Relaxed structures from a DFT study of Ag at the coincidence interface of Cu(111) with N-terminated WC-type TaN(0001)

They can include metastable forms and reference structures, such as a clean host or a free molecule. Learned potentials proposed many of the starting structures, and made any amorphous part.

A periodic cell (AgCu83N36Ta27), relaxed in r2SCAN with the first 30 atoms held:
147
Lattice="7.5849 4.3791 0 -7.5849 4.3791 0 0 0 23.9352" pbc="T T T"
Ta 0.839 1.458 19.832
Ta -1.682 2.921 19.832
Ta 3.375 2.921 19.832
Ta -4.218 4.385 19.832
Ta 0.839 4.386 19.832
Ta 5.896 4.386 19.832
Ta -1.69 5.837 19.832
Ta 3.367 5.837 19.832
Ta 0.846 7.3 19.832
N -3.373 2.922 20.979
N 1.684 2.921 20.979
N -0.844 7.301 20.979
N -0.844 1.462 21.097
N -5.901 4.381 21.088
N -0.844 4.381 21.088
N 4.212 4.381 21.088
N -3.372 5.841 21.097
N 1.684 5.841 21.097
Cu 0.449 0.778 22.65
Cu -0.899 2.923 22.65
Cu 4.158 2.923 22.65
Cu -4.611 5.063 22.65
Cu 0.446 5.063 22.65
Cu 5.502 5.063 22.65
Cu -2.079 5.157 22.65
Cu 2.977 5.157 22.65
Cu 1.63 7.302 22.65
Cu -3.373 2.922 22.855
Cu 1.684 2.921 22.855
Cu -0.844 7.301 22.855
Cu -2.102 2.169 0.833
Cu 0.398 2.196 0.834
Cu 2.955 2.169 0.835
Cu -5.902 4.381 0.769
Cu -3.358 4.398 0.835
Cu -0.845 4.38 0.769
Cu 1.7 4.397 0.835
Cu 4.213 4.381 0.769
Cu 6.756 4.397 0.833
Cu 0.426 6.547 0.835
Cu -2.13 6.575 0.836
Cu 2.925 6.576 0.836
Cu -0.844 1.462 2.892
Cu 1.682 1.456 2.872
Cu -4.642 3.658 2.875
Cu -2.103 3.651 2.871
Cu 0.419 3.656 2.872
Cu 2.959 3.653 2.873
Cu 5.475 3.655 2.873
Cu -3.373 5.841 2.9
Cu -0.847 5.83 2.874
Cu 1.684 5.841 2.899
Cu 4.209 5.835 2.872
Cu 0.426 8.029 2.871
Cu 0.423 0.732 4.93
Cu -3.378 2.927 4.929
Cu -0.84 2.925 4.93
Cu 1.697 2.927 4.929
Cu 4.221 2.925 4.942
Cu -4.637 5.116 4.943
Cu -2.107 5.107 4.942
Cu 0.424 5.108 4.941
Cu 2.955 5.115 4.941
Cu 5.478 5.112 4.93
Cu -0.841 7.291 4.929
Cu 1.683 7.304 4.941
Cu -2.122 2.208 6.967
Cu 0.449 2.205 6.968
Cu 2.97 2.199 7.006
Cu -5.9 4.388 6.992
Cu -3.379 4.393 7.006
Cu -0.839 4.378 6.992
Cu 1.698 4.394 7.003
Cu 4.224 4.387 6.992
Cu 6.744 4.358 6.967
Cu -2.105 6.558 7.007
Cu 0.431 6.561 7.003
Cu 2.941 6.576 7.004
Cu 1.759 1.445 9.063
Ag -0.837 1.465 9.137
Cu -4.645 3.647 9.062
Cu 5.432 3.605 9.063
Cu -2.12 3.722 9.062
Cu 0.435 3.703 9.055
Cu 2.955 3.67 9.061
Cu -3.366 5.844 9.125
Cu -0.824 5.834 9.062
Cu 1.691 5.844 9.124
Cu 4.173 5.826 9.055
Cu 0.464 8.001 9.055
Cu -3.361 2.916 10.987
Cu 1.68 2.923 10.987
Cu -0.835 7.312 10.987
Cu 4.152 2.914 11.195
Cu -4.589 5.06 11.195
Cu 0.455 5.08 11.195
Cu -2.077 5.175 11.195
Cu 2.969 5.154 11.195
Cu 1.647 7.294 11.195
Cu 0.482 0.765 11.257
Cu -0.894 2.956 11.258
Cu 5.482 5.049 11.257
N -0.844 1.464 12.769
N -5.895 4.383 12.759
N -0.844 4.389 12.758
N 4.21 4.382 12.758
N -3.372 5.843 12.76
N 1.685 5.843 12.76
N -3.369 2.924 12.868
N 1.684 2.922 12.868
N -0.844 7.305 12.868
Ta 0.841 1.46 14.024
Ta -1.682 2.923 14.024
Ta 3.375 2.922 14.017
Ta -4.214 4.385 14.017
Ta 0.841 4.386 14.018
Ta 5.898 4.385 14.025
Ta -1.688 5.839 14.017
Ta 3.369 5.838 14.018
Ta 0.847 7.302 14.017
N -0.843 1.463 15.51
N -3.371 2.922 15.512
N 1.685 2.922 15.512
N -5.899 4.381 15.507
N -0.843 4.383 15.507
N 4.213 4.382 15.507
N -3.372 5.842 15.506
N 1.685 5.842 15.506
N -0.843 7.301 15.512
Ta 0.843 1.462 16.927
Ta -1.686 2.922 16.927
Ta 3.37 2.922 16.925
Ta -4.214 4.381 16.925
Ta 0.842 4.382 16.925
Ta 5.899 4.381 16.927
Ta -1.686 5.842 16.925
Ta 3.371 5.842 16.925
Ta 0.842 7.301 16.925
N -0.844 1.462 18.346
N -3.372 2.922 18.339
N 1.685 2.922 18.339
N -5.9 4.381 18.344
N -0.844 4.382 18.344
N 4.213 4.382 18.344
N -3.372 5.841 18.345
N 1.684 5.841 18.345
N -0.844 7.301 18.339

A periodic cell (AgCu83N36Ta27), relaxed in r2SCAN with the first 30 atoms held:
147
Lattice="7.5849 4.3791 0 -7.5849 4.3791 0 0 0 23.9352" pbc="T T T"
Ta 0.839 1.458 19.832
Ta -1.682 2.921 19.832
Ta 3.375 2.921 19.832
Ta -4.218 4.385 19.832
Ta 0.839 4.386 19.832
Ta 5.896 4.386 19.832
Ta -1.69 5.837 19.832
Ta 3.367 5.837 19.832
Ta 0.846 7.3 19.832
N -3.373 2.922 20.979
N 1.684 2.921 20.979
N -0.844 7.301 20.979
N -0.844 1.462 21.097
N -5.901 4.381 21.088
N -0.844 4.381 21.088
N 4.212 4.381 21.088
N -3.372 5.841 21.097
N 1.684 5.841 21.097
Cu 0.449 0.778 22.65
Cu -0.899 2.923 22.65
Cu 4.158 2.923 22.65
Cu -4.611 5.063 22.65
Cu 0.446 5.063 22.65
Cu 5.502 5.063 22.65
Cu -2.079 5.157 22.65
Cu 2.977 5.157 22.65
Cu 1.63 7.302 22.65
Cu -3.373 2.922 22.855
Cu 1.684 2.921 22.855
Cu -0.844 7.301 22.855
Cu -2.104 2.17 0.834
Cu 0.395 2.197 0.833
Cu 2.951 2.171 0.834
Cu -5.904 4.381 0.771
Cu -3.361 4.399 0.835
Cu -0.848 4.382 0.768
Cu 1.697 4.399 0.832
Cu 4.21 4.382 0.77
Cu 6.753 4.397 0.835
Cu 0.424 6.549 0.834
Cu -2.134 6.578 0.835
Cu 2.925 6.578 0.836
Cu -0.849 1.462 2.892
Cu 1.675 1.456 2.871
Cu -4.644 3.659 2.879
Cu -2.108 3.655 2.87
Cu 0.412 3.659 2.868
Cu 2.951 3.656 2.87
Cu 5.469 3.658 2.879
Cu -3.383 5.847 2.894
Cu -0.854 5.837 2.87
Cu 1.681 5.844 2.893
Cu 4.209 5.839 2.875
Cu 0.422 8.028 2.874
Cu 0.415 0.723 4.929
Cu -3.372 2.929 4.944
Cu -0.849 2.926 4.926
Cu 1.681 2.925 4.926
Cu 4.203 2.932 4.942
Cu -4.648 5.119 4.942
Cu -2.126 5.122 4.925
Cu 0.415 5.118 4.926
Cu 2.954 5.122 4.93
Cu 5.478 5.117 4.943
Cu -0.849 7.298 4.942
Cu 1.683 7.301 4.943
Cu -0.881 4.408 6.937
Cu -2.096 2.201 7.013
Cu 0.414 2.158 6.958
Cu 2.943 2.203 7.014
Cu -5.905 4.377 6.989
Cu -3.392 4.402 7.003
Cu 1.707 4.409 6.961
Cu 4.219 4.396 6.989
Cu 6.736 4.38 7.008
Cu -2.13 6.58 7.004
Cu 0.426 6.568 7.012
Cu 2.952 6.578 7.011
Cu -0.868 5.887 9.049
Cu -0.878 1.415 9.131
Cu 1.719 1.412 9.067
Cu -4.66 3.655 9.065
Cu -2.172 3.684 9.054
Ag 0.383 3.656 9.062
Cu 2.998 3.682 9.064
Cu 5.454 3.652 9.065
Cu 4.224 5.833 9.062
Cu -3.381 5.854 9.129
Cu 1.707 5.894 9.134
Cu 0.426 8.055 9.06
Cu -3.38 2.915 10.994
Cu 1.748 2.897 11.021
Cu -0.833 7.311 10.993
Cu 0.452 0.788 11.192
Cu -0.924 2.903 11.242
Cu 4.191 2.914 11.203
Cu -4.587 5.061 11.203
Cu 0.465 5.092 11.25
Cu 5.501 5.061 11.202
Cu -2.065 5.154 11.182
Cu 2.977 5.154 11.192
Cu 1.638 7.316 11.201
N -0.842 1.463 12.764
N -5.899 4.383 12.754
N -0.842 4.384 12.756
N 4.215 4.383 12.755
N -3.37 5.841 12.762
N 1.688 5.842 12.766
N -3.37 2.922 12.87
N 1.685 2.924 12.883
N -0.842 7.302 12.87
Ta 0.841 1.457 14.02
Ta -1.681 2.923 14.022
Ta 3.379 2.923 14.02
Ta -4.214 4.385 14.017
Ta 0.841 4.385 14.025
Ta 5.899 4.385 14.018
Ta -1.687 5.837 14.018
Ta 3.371 5.837 14.018
Ta 0.849 7.302 14.018
N -0.842 1.462 15.508
N -3.37 2.922 15.512
N 1.686 2.921 15.515
N -5.899 4.381 15.506
N -0.843 4.382 15.507
N 4.214 4.381 15.506
N -3.371 5.841 15.507
N 1.686 5.842 15.508
N -0.842 7.301 15.512
Ta 0.843 1.462 16.926
Ta -1.686 2.922 16.926
Ta 3.371 2.921 16.926
Ta -4.214 4.381 16.925
Ta 0.843 4.381 16.927
Ta 5.899 4.381 16.925
Ta -1.685 5.841 16.925
Ta 3.371 5.841 16.925
Ta 0.842 7.301 16.925
N -0.843 1.462 18.345
N -3.372 2.921 18.339
N 1.685 2.921 18.339
N -5.9 4.381 18.344
N -0.844 4.382 18.344
N 4.213 4.381 18.344
N -3.372 5.841 18.345
N 1.685 5.841 18.345
N -0.843 7.301 18.339

A periodic cell (AgCu83N36Ta27), relaxed in r2SCAN with the first 30 atoms held:
147
Lattice="7.5849 4.3791 0 -7.5849 4.3791 0 0 0 23.9352" pbc="T T T"
Ta 0.839 1.458 19.832
Ta -1.682 2.921 19.832
Ta 3.375 2.921 19.832
Ta -4.218 4.385 19.832
Ta 0.839 4.386 19.832
Ta 5.896 4.386 19.832
Ta -1.69 5.837 19.832
Ta 3.367 5.837 19.832
Ta 0.846 7.3 19.832
N -3.373 2.922 20.979
N 1.684 2.921 20.979
N -0.844 7.301 20.979
N -0.844 1.462 21.097
N -5.901 4.381 21.088
N -0.844 4.381 21.088
N 4.212 4.381 21.088
N -3.372 5.841 21.097
N 1.684 5.841 21.097
Cu 0.449 0.778 22.65
Cu -0.899 2.923 22.65
Cu 4.158 2.923 22.65
Cu -4.611 5.063 22.65
Cu 0.446 5.063 22.65
Cu 5.502 5.063 22.65
Cu -2.079 5.157 22.65
Cu 2.977 5.157 22.65
Cu 1.63 7.302 22.65
Cu -3.373 2.922 22.855
Cu 1.684 2.921 22.855
Cu -0.844 7.301 22.855
Cu -2.101 2.17 0.833
Cu 0.398 2.198 0.835
Cu 2.956 2.17 0.831
Cu -5.899 4.381 0.767
Cu -3.355 4.398 0.831
Cu -0.843 4.382 0.769
Cu 1.701 4.398 0.833
Cu 4.214 4.381 0.768
Cu 6.758 4.399 0.833
Cu 0.428 6.549 0.833
Cu -2.127 6.577 0.835
Cu 2.928 6.575 0.834
Cu -0.844 1.465 2.895
Cu 1.683 1.457 2.867
Cu -4.636 3.656 2.867
Cu -2.099 3.654 2.867
Cu 0.418 3.66 2.873
Cu 2.958 3.651 2.867
Cu 5.48 3.66 2.873
Cu -3.368 5.843 2.887
Cu -0.841 5.838 2.873
Cu 1.687 5.84 2.894
Cu 4.213 5.833 2.872
Cu 0.432 8.034 2.868
Cu 0.424 0.738 4.929
Cu -3.365 2.92 4.925
Cu -0.845 2.932 4.934
Cu 1.687 2.926 4.927
Cu 4.225 2.926 4.925
Cu -4.63 5.115 4.92
Cu -2.099 5.118 4.926
Cu 0.427 5.117 4.944
Cu 2.955 5.103 4.931
Cu 5.485 5.115 4.944
Cu -0.827 7.309 4.934
Cu 1.693 7.302 4.929
Cu -2.099 2.2 7.008
Cu 0.407 2.205 6.98
Cu 2.965 2.201 6.969
Cu -5.893 4.387 6.958
Cu -3.36 4.391 6.97
Cu -0.841 4.397 6.988
Cu 1.689 4.384 7.007
Cu 4.226 4.376 6.985
Cu 6.758 4.4 7.012
Cu 2.956 6.546 6.973
Cu -2.08 6.584 6.977
Cu 0.447 6.581 7.014
Cu 1.663 1.488 8.965
Cu -4.638 3.589 8.953
Cu 0.392 3.662 9.047
Cu 4.234 5.81 9.043
Cu -3.311 5.883 9.008
Cu -0.847 1.48 9.122
Cu -2.105 3.687 9.057
Cu 2.964 3.664 9.053
Cu 5.485 3.663 9.052
Cu -0.808 5.845 9.056
Cu 1.695 5.831 9.123
Cu 0.453 8.067 9.07
Cu -3.353 2.86 10.975
Cu 1.657 2.953 10.974
Ag -4.612 5.065 11.012
Cu -0.842 7.314 10.99
Cu 0.397 0.783 11.202
Cu -0.902 2.932 11.19
Cu 4.191 2.955 11.187
Cu 0.445 5.068 11.186
Cu 2.968 5.144 11.188
Cu 5.503 5.071 11.188
Cu -2.04 5.18 11.193
Cu 1.601 7.26 11.21
N -0.845 1.465 12.762
N -5.938 4.363 12.801
N -0.841 4.385 12.755
N 4.212 4.384 12.753
N 1.68 5.839 12.764
N -3.339 5.865 12.804
N -3.378 2.93 12.861
N 1.686 2.919 12.862
N -0.844 7.302 12.874
Ta 0.841 1.458 14.022
Ta -1.685 2.923 14.014
Ta 3.374 2.921 14.02
Ta -4.219 4.389 14.023
Ta 0.842 4.379 14.014
Ta 5.894 4.388 14.017
Ta -1.681 5.835 14.027
Ta 3.369 5.84 14.014
Ta 0.844 7.294 14.029
N -0.845 1.462 15.507
N -3.372 2.922 15.509
N 1.685 2.92 15.513
N -5.901 4.38 15.514
N -0.842 4.378 15.508
N 4.213 4.382 15.505
N -3.371 5.841 15.514
N 1.686 5.838 15.509
N -0.844 7.301 15.517
Ta 0.842 1.462 16.927
Ta -1.687 2.921 16.924
Ta 3.37 2.921 16.926
Ta -4.215 4.381 16.927
Ta 0.842 4.38 16.925
Ta 5.898 4.381 16.926
Ta -1.686 5.841 16.929
Ta 3.371 5.841 16.924
Ta 0.842 7.3 16.929
N -0.844 1.462 18.345
N -3.372 2.921 18.339
N 1.684 2.922 18.339
N -5.901 4.381 18.345
N -0.844 4.38 18.344
N 4.213 4.382 18.344
N -3.372 5.841 18.346
N 1.685 5.84 18.345
N -0.844 7.301 18.34

A periodic cell (AgCu83N36Ta27), relaxed in r2SCAN with the first 30 atoms held:
147
Lattice="7.5849 4.3791 0 -7.5849 4.3791 0 0 0 23.9352" pbc="T T T"
Ta 0.839 1.458 19.832
Ta -1.682 2.921 19.832
Ta 3.375 2.921 19.832
Ta -4.218 4.385 19.832
Ta 0.839 4.386 19.832
Ta 5.896 4.386 19.832
Ta -1.69 5.837 19.832
Ta 3.367 5.837 19.832
Ta 0.846 7.3 19.832
N -3.373 2.922 20.979
N 1.684 2.921 20.979
N -0.844 7.301 20.979
N -0.844 1.462 21.097
N -5.901 4.381 21.088
N -0.844 4.381 21.088
N 4.212 4.381 21.088
N -3.372 5.841 21.097
N 1.684 5.841 21.097
Cu 0.449 0.778 22.65
Cu -0.899 2.923 22.65
Cu 4.158 2.923 22.65
Cu -4.611 5.063 22.65
Cu 0.446 5.063 22.65
Cu 5.502 5.063 22.65
Cu -2.079 5.157 22.65
Cu 2.977 5.157 22.65
Cu 1.63 7.302 22.65
Cu -3.373 2.922 22.855
Cu 1.684 2.921 22.855
Cu -0.844 7.301 22.855
Cu -2.102 2.169 0.833
Cu 0.398 2.196 0.831
Cu 2.955 2.168 0.83
Cu -5.901 4.379 0.768
Cu -3.357 4.397 0.833
Cu -0.846 4.381 0.768
Cu 1.7 4.397 0.83
Cu 4.213 4.381 0.768
Cu 6.757 4.397 0.833
Cu 0.426 6.547 0.832
Cu -2.131 6.576 0.833
Cu 2.927 6.575 0.834
Cu -0.842 1.463 2.888
Cu 1.681 1.452 2.864
Cu -4.639 3.652 2.872
Cu -2.104 3.652 2.871
Cu 0.416 3.657 2.864
Cu 2.957 3.652 2.862
Cu 5.477 3.657 2.872
Cu -3.375 5.842 2.888
Cu -0.85 5.835 2.872
Cu 1.684 5.838 2.888
Cu 4.212 5.835 2.872
Cu 0.427 8.026 2.871
Cu 0.424 0.727 4.924
Cu -3.369 2.92 4.943
Cu -0.843 2.926 4.925
Cu 1.688 2.921 4.913
Cu 4.219 2.926 4.924
Cu -4.636 5.107 4.925
Cu -2.118 5.117 4.932
Cu 0.417 5.112 4.924
Cu 2.955 5.112 4.925
Cu 5.49 5.118 4.931
Cu -0.841 7.3 4.944
Cu 1.688 7.289 4.932
Cu -2.088 2.201 7.009
Cu 0.419 2.186 6.965
Cu 2.964 2.19 6.963
Cu -5.896 4.353 6.954
Cu -3.381 4.389 7.009
Cu -0.864 4.398 6.954
Cu 1.687 4.391 6.963
Cu 4.244 4.398 6.954
Cu 6.755 4.39 7.007
Cu -2.115 6.575 7.009
Cu 0.429 6.559 7.008
Cu 2.954 6.556 7.01
Cu 1.702 1.387 8.941
Cu 0.355 3.68 8.942
Cu 3.014 3.699 8.94
Cu -0.821 1.472 9.122
Cu -4.653 3.63 9.056
Cu -2.111 3.682 9.055
Cu 5.479 3.658 9.053
Cu -0.841 5.835 9.053
Cu 1.691 5.823 9.123
Cu 4.25 5.834 9.055
Cu -3.382 5.851 9.123
Cu 0.433 8.031 9.052
Ag 1.69 2.922 10.884
Cu -3.367 2.922 10.986
Cu -0.839 7.301 10.985
Cu 0.428 0.717 11.192
Cu -0.932 2.925 11.193
Cu 4.231 2.93 11.194
Cu -4.586 5.028 11.194
Cu 0.413 5.118 11.193
Cu 5.519 5.076 11.188
Cu -2.088 5.16 11.188
Cu 3.005 5.19 11.193
Cu 1.641 7.288 11.188
N -0.839 1.466 12.761
N -5.9 4.388 12.753
N -0.84 4.384 12.753
N 4.211 4.383 12.753
N -3.375 5.847 12.761
N 1.684 5.839 12.761
N -3.372 2.924 12.865
N 1.685 2.924 12.947
N -0.843 7.303 12.866
Ta 0.838 1.454 14.031
Ta -1.682 2.923 14.016
Ta 3.382 2.923 14.031
Ta -4.215 4.385 14.017
Ta 0.838 4.391 14.031
Ta 5.896 4.387 14.015
Ta -1.689 5.837 14.015
Ta 3.369 5.839 14.017
Ta 0.849 7.302 14.015
N -0.845 1.462 15.509
N -3.371 2.922 15.511
N 1.685 2.922 15.532
N -5.899 4.38 15.508
N -0.845 4.382 15.508
N 4.215 4.383 15.508
N -3.371 5.841 15.509
N 1.686 5.843 15.509
N -0.843 7.302 15.509
Ta 0.842 1.462 16.93
Ta -1.687 2.922 16.925
Ta 3.371 2.922 16.93
Ta -4.214 4.381 16.925
Ta 0.842 4.382 16.93
Ta 5.899 4.381 16.925
Ta -1.686 5.842 16.925
Ta 3.371 5.842 16.925
Ta 0.842 7.301 16.925
N -0.844 1.462 18.346
N -3.372 2.922 18.338
N 1.685 2.922 18.342
N -5.9 4.381 18.345
N -0.845 4.382 18.345
N 4.214 4.382 18.345
N -3.371 5.841 18.346
N 1.685 5.842 18.346
N -0.844 7.301 18.338

A periodic cell (Cu84N36Ta27), relaxed in r2SCAN with the first 30 atoms held:
147
Lattice="7.5849 4.3791 0 -7.5849 4.3791 0 0 0 23.9352" pbc="T T T"
Ta 0.839 1.458 19.832
Ta -1.682 2.921 19.832
Ta 3.375 2.921 19.832
Ta -4.218 4.385 19.832
Ta 0.839 4.386 19.832
Ta 5.896 4.386 19.832
Ta -1.69 5.837 19.832
Ta 3.367 5.837 19.832
Ta 0.846 7.3 19.832
N -3.373 2.922 20.979
N 1.684 2.921 20.979
N -0.844 7.301 20.979
N -0.844 1.462 21.097
N -5.901 4.381 21.088
N -0.844 4.381 21.088
N 4.212 4.381 21.088
N -3.372 5.841 21.097
N 1.684 5.841 21.097
Cu 0.449 0.778 22.65
Cu -0.899 2.923 22.65
Cu 4.158 2.923 22.65
Cu -4.611 5.063 22.65
Cu 0.446 5.063 22.65
Cu 5.502 5.063 22.65
Cu -2.079 5.157 22.65
Cu 2.977 5.157 22.65
Cu 1.63 7.302 22.65
Cu -3.373 2.922 22.855
Cu 1.684 2.921 22.855
Cu -0.844 7.301 22.855
Cu -2.103 2.17 0.841
Cu 0.398 2.196 0.842
Cu 2.954 2.17 0.841
Cu -5.901 4.38 0.776
Cu -3.357 4.396 0.841
Cu -0.845 4.38 0.776
Cu 1.699 4.396 0.841
Cu 4.212 4.38 0.776
Cu 6.756 4.396 0.841
Cu 0.426 6.549 0.841
Cu -2.13 6.576 0.842
Cu 2.927 6.576 0.842
Cu -0.845 1.462 2.907
Cu 1.681 1.455 2.887
Cu -4.639 3.656 2.887
Cu -2.102 3.651 2.886
Cu 0.417 3.656 2.887
Cu 2.955 3.651 2.886
Cu 5.474 3.656 2.887
Cu -3.373 5.841 2.907
Cu -0.847 5.834 2.887
Cu 1.684 5.841 2.907
Cu 4.209 5.834 2.887
Cu 0.426 8.03 2.886
Cu 0.422 0.732 4.955
Cu -3.369 2.921 4.956
Cu -0.841 2.923 4.955
Cu 1.687 2.922 4.956
Cu 4.216 2.923 4.955
Cu -4.634 5.112 4.955
Cu -2.107 5.112 4.956
Cu 0.422 5.113 4.955
Cu 2.95 5.112 4.956
Cu 5.479 5.112 4.955
Cu -0.841 7.301 4.955
Cu 1.688 7.302 4.955
Cu -2.096 2.193 7.024
Cu 0.422 2.189 7.025
Cu 2.961 2.193 7.024
Cu -5.895 4.384 7.003
Cu -3.37 4.388 7.024
Cu -0.839 4.384 7.003
Cu 1.686 4.388 7.024
Cu 4.217 4.384 7.003
Cu 6.743 4.388 7.023
Cu -2.107 6.568 7.025
Cu 0.433 6.572 7.024
Cu 2.95 6.567 7.025
Cu 1.706 1.448 9.07
Cu -0.838 1.464 9.135
Cu -4.652 3.648 9.07
Cu 0.405 3.649 9.07
Cu 5.461 3.648 9.07
Cu -2.097 3.675 9.069
Cu 2.96 3.675 9.069
Cu -3.366 5.843 9.135
Cu -0.823 5.827 9.07
Cu 1.691 5.843 9.135
Cu 4.233 5.827 9.07
Cu 0.432 8.053 9.069
Cu -3.368 2.924 10.99
Cu 1.689 2.924 10.99
Cu -0.839 7.303 10.99
Cu 0.452 0.781 11.196
Cu -0.893 2.922 11.197
Cu 4.164 2.921 11.196
Cu -4.602 5.068 11.196
Cu 0.455 5.067 11.196
Cu 5.511 5.067 11.196
Cu -2.077 5.16 11.196
Cu 2.98 5.16 11.196
Cu 1.636 7.3 11.196
N -5.899 4.385 12.749
N -0.843 4.385 12.749
N 4.213 4.384 12.749
N -0.844 1.464 12.757
N -3.372 5.843 12.757
N 1.684 5.843 12.757
N -3.372 2.924 12.866
N 1.685 2.924 12.866
N -0.844 7.303 12.866
Ta 0.84 1.459 14.013
Ta -1.681 2.923 14.013
Ta 3.376 2.923 14.013
Ta -4.216 4.386 14.014
Ta 0.84 4.386 14.014
Ta 5.897 4.386 14.013
Ta -1.688 5.838 14.013
Ta 3.368 5.838 14.014
Ta 0.848 7.302 14.013
N -0.843 1.463 15.503
N -3.371 2.922 15.508
N 1.685 2.922 15.508
N -5.9 4.382 15.502
N -0.843 4.382 15.502
N 4.213 4.382 15.502
N -3.372 5.842 15.503
N 1.685 5.842 15.503
N -0.843 7.301 15.508
Ta 0.842 1.463 16.923
Ta -1.687 2.922 16.923
Ta 3.37 2.922 16.923
Ta -4.214 4.381 16.923
Ta 0.842 4.381 16.923
Ta 5.899 4.381 16.923
Ta -1.686 5.842 16.923
Ta 3.371 5.842 16.923
Ta 0.842 7.301 16.923
N -0.844 1.462 18.343
N -3.372 2.922 18.337
N 1.685 2.922 18.337
N -5.9 4.382 18.342
N -0.844 4.382 18.342
N 4.213 4.381 18.342
N -3.372 5.841 18.343
N 1.684 5.841 18.343
N -0.844 7.301 18.337

A slab (AgCu83N36Ta27), relaxed in r2SCAN with the first 30 atoms held:
147
Lattice="7.5849 4.3791 0 -7.5849 4.3791 0 0 0 35.15" pbc="T T F"
Ta 0.838 1.462 13.418
Ta -1.683 2.925 13.418
Ta 3.374 2.925 13.418
Ta -4.218 4.389 13.418
Ta 0.839 4.39 13.418
Ta 5.895 4.39 13.418
Ta -1.69 5.841 13.418
Ta 3.366 5.841 13.418
Ta 0.846 7.304 13.418
N -3.373 2.926 14.565
N 1.684 2.925 14.565
N -0.845 7.305 14.565
N -0.845 1.466 14.683
N -5.901 4.385 14.675
N -0.845 4.385 14.675
N 4.212 4.385 14.675
N -3.373 5.845 14.683
N 1.684 5.845 14.683
Cu 0.448 0.782 16.236
Cu -0.899 2.927 16.236
Cu 4.157 2.927 16.236
Cu -4.612 5.067 16.236
Cu 0.445 5.067 16.236
Cu 5.502 5.067 16.236
Cu -2.08 5.161 16.236
Cu 2.977 5.161 16.236
Cu 1.629 7.306 16.236
Cu -3.373 2.926 16.441
Cu 1.684 2.925 16.441
Cu -0.845 7.305 16.441
N -0.844 1.464 6.496
N -3.372 2.924 6.496
N 1.685 2.924 6.496
N -5.9 4.383 6.496
N -0.844 4.384 6.496
N 4.213 4.383 6.496
N -3.372 5.843 6.496
N 1.685 5.843 6.496
N -0.844 7.303 6.496
Ta 0.84 1.467 7.539
Ta -1.688 2.927 7.539
Ta 3.369 2.927 7.539
Ta -4.216 4.386 7.539
Ta 0.84 4.386 7.539
Ta 5.897 4.386 7.539
Ta -1.688 5.846 7.539
Ta 3.369 5.846 7.539
Ta 0.84 7.306 7.539
N -0.845 1.466 9.103
N -3.373 2.926 9.104
N 1.683 2.926 9.104
N -5.902 4.386 9.103
N -0.845 4.386 9.103
N 4.212 4.386 9.103
N -3.373 5.846 9.103
N 1.683 5.845 9.103
N -0.845 7.305 9.104
Ta 0.841 1.466 10.509
Ta -1.688 2.926 10.509
Ta 3.369 2.926 10.509
Ta -4.216 4.385 10.509
Ta 0.841 4.385 10.509
Ta 5.897 4.385 10.509
Ta -1.687 5.845 10.509
Ta 3.369 5.845 10.509
Ta 0.841 7.305 10.509
N -0.845 1.466 11.931
N -3.373 2.926 11.925
N 1.684 2.926 11.925
N -5.901 4.385 11.931
N -0.845 4.385 11.931
N 4.212 4.385 11.93
N -3.373 5.845 11.931
N 1.684 5.845 11.931
N -0.845 7.305 11.925
Cu -5.904 4.384 18.298
Cu -0.847 4.384 18.298
Cu 4.209 4.383 18.298
Cu -2.105 2.174 18.366
Cu 0.396 2.199 18.366
Cu 2.952 2.174 18.367
Cu -3.36 4.4 18.365
Cu 1.697 4.4 18.366
Cu 6.753 4.4 18.365
Cu -2.132 6.578 18.365
Cu 0.424 6.553 18.366
Cu 2.925 6.578 18.365
Cu -0.849 1.464 20.436
Cu 1.677 1.457 20.413
Cu -4.645 3.66 20.411
Cu -2.104 3.654 20.411
Cu 0.413 3.658 20.413
Cu 2.951 3.654 20.413
Cu 5.467 3.658 20.411
Cu -3.376 5.843 20.435
Cu -0.85 5.835 20.411
Cu 1.68 5.844 20.435
Cu 4.204 5.835 20.411
Cu 0.423 8.035 20.411
Cu 0.416 0.735 22.488
Cu -3.376 2.923 22.471
Cu -0.846 2.924 22.487
Cu 1.68 2.923 22.48
Cu 4.207 2.924 22.487
Cu -4.642 5.114 22.488
Cu -2.109 5.111 22.485
Cu 0.416 5.111 22.488
Cu 2.943 5.111 22.488
Cu 5.468 5.111 22.485
Cu -0.848 7.302 22.471
Cu 1.68 7.307 22.485
Cu -2.113 2.193 24.543
Cu -3.376 4.383 24.543
Cu 6.735 4.383 24.544
Cu -2.112 6.573 24.543
Cu 0.416 6.573 24.543
Cu 2.944 6.574 24.543
Cu 0.418 2.195 24.559
Cu 2.941 2.195 24.559
Cu -5.906 4.387 24.551
Cu -0.845 4.381 24.551
Cu 1.68 4.38 24.559
Cu 4.204 4.381 24.551
Cu -0.846 1.465 26.608
Cu 1.68 1.463 26.63
Cu -4.641 3.651 26.598
Cu -2.114 3.655 26.598
Cu 0.416 3.654 26.63
Cu 2.945 3.654 26.63
Cu 5.475 3.655 26.599
Cu -3.378 5.845 26.607
Cu -0.851 5.844 26.598
Cu 1.681 5.841 26.607
Cu 4.211 5.844 26.599
Cu 0.417 8.03 26.598
Cu -3.378 2.923 28.645
Cu -2.111 5.111 28.646
Cu 5.468 5.111 28.647
Cu -0.849 7.302 28.645
Cu 1.679 7.305 28.647
Cu 0.384 0.684 28.653
Cu -0.907 2.921 28.654
Cu 4.265 2.921 28.653
Cu -4.612 5.063 28.653
Cu 0.387 5.163 28.653
Cu 2.97 5.163 28.653
Ag 1.679 2.923 28.958
